Relaxed structures from a DFT study of the aqueous cleavage of the Si-F bond of Si(OSiH3)2(OH)-F (a cluster model of fluorinated SiO2) by OH⁻; 3 further explicit waters

They can include metastable forms and fragments. Learned potentials proposed many of the starting structures.

The reactants' complex (1 F, 14 H, 7 O and 3 Si atoms, charge -1, singlet), relaxed in B3LYP-D4 in a continuum of water:
25
pbc="F F F"
O -0.461 0.918 0.044
Si -1.205 0.052 -1.043
O -1.678 -1.423 -0.52
Si -1.49 -2.537 0.678
O -0.362 -0.155 -2.427
Si 1.127 -0.083 -3.124
F -2.587 0.748 -1.534
O 1.086 -0.425 3.295
O 1.977 -0.026 0.651
O 0.629 3.269 -0.662
O -1.261 0.955 2.582
H 0.213 2.401 -0.405
H -0.05 -2.767 0.945
H -2.151 -2.067 1.92
H -2.123 -3.797 0.226
H 1.923 -1.276 -2.748
H 0.939 -0.055 -4.593
H 1.84 1.143 -2.69
H 0.226 0.033 3.16
H 2.605 0.703 0.541
H 1.517 -0.335 2.417
H 1.243 3.036 -1.374
H 1.09 0.36 0.409
H -2.037 0.378 2.64
H -1.009 0.951 1.613

The products' complex (1 F, 14 H, 7 O and 3 Si atoms, charge -1, singlet), relaxed in B3LYP-D4 in a continuum of water:
25
pbc="F F F"
O 1.046 0.675 1.601
Si 0.753 -0.69 0.761
O 0.79 -1.913 1.828
Si 0.464 -3.492 2.159
O -0.746 -0.621 0.084
Si -2.33 -0.38 0.487
F 2.195 0.981 -1.969
O 1.84 -0.971 -0.409
O -0.323 0.717 -2.633
O -1.159 2.88 -1.148
O 1.434 2.691 -0.115
H 1.193 1.493 1.043
H 1.577 -4.343 1.673
H 0.329 -3.637 3.626
H -0.797 -3.9 1.494
H -3.085 -0.18 -0.77
H -2.849 -1.571 1.203
H -2.465 0.813 1.357
H 2.031 -0.217 -1.059
H 0.654 0.835 -2.473
H -0.574 0.034 -1.989
H -1.363 3.633 -1.721
H -0.937 2.136 -1.763
H 0.523 2.902 -0.421
H 1.799 2.125 -0.847

An intermediate (1 F, 14 H, 7 O and 3 Si atoms, charge -1, singlet), relaxed in B3LYP-D4 in a continuum of water:
25
pbc="F F F"
O -0.872 1.28 1.292
Si -0.304 0.915 -0.252
O -0.119 -0.764 0.189
Si -0.846 -2.07 -0.49
O -1.401 0.516 -1.453
Si -2.251 1.341 -2.589
F -0.472 2.617 -0.681
O 1.772 -1.475 2.013
O 0.585 0.566 3.57
O 1.334 1.016 -0.624
O 3.347 -0.847 -0.293
H -1.084 2.22 1.395
H -0.504 -2.245 -1.924
H -0.335 -3.259 0.244
H -2.323 -2.051 -0.345
H -3.033 0.338 -3.354
H -3.196 2.308 -1.977
H -1.358 2.062 -3.53
H 1.058 -1.239 1.365
H 1.096 -0.185 3.203
H 0.037 0.844 2.803
H 1.609 1.901 -0.906
H 1.579 -2.385 2.284
H 2.654 -0.175 -0.489
H 3.027 -1.23 0.548

An intermediate (1 F, 14 H, 7 O and 3 Si atoms, charge -1, singlet), relaxed in B3LYP-D4 in a continuum of water:
25
pbc="F F F"
O 0.264 -0.357 1.42
Si -0.111 0.689 0.219
O -1.687 0.857 -0.276
Si -2.918 1.866 0.138
O 1.104 1.424 -0.644
Si 1.941 2.829 -0.465
F -0.236 2.01 1.307
O 2.219 -2.109 -0.935
O -0.01 -0.688 -1.134
O -1.418 -2.832 -0.465
O 0.698 -2.881 0.979
H 0.436 -1.347 1.253
H -2.584 3.28 -0.162
H -4.093 1.469 -0.675
H -3.267 1.741 1.575
H 2.948 2.873 -1.553
H 1.052 4.011 -0.588
H 2.646 2.882 0.84
H 2.967 -1.6 -0.587
H -0.656 -1.441 -0.973
H 0.89 -1.133 -1.172
H -0.65 -2.98 0.195
H -2.194 -2.625 0.077
H 0.907 -3.434 1.743
H 1.75 -2.505 -0.116
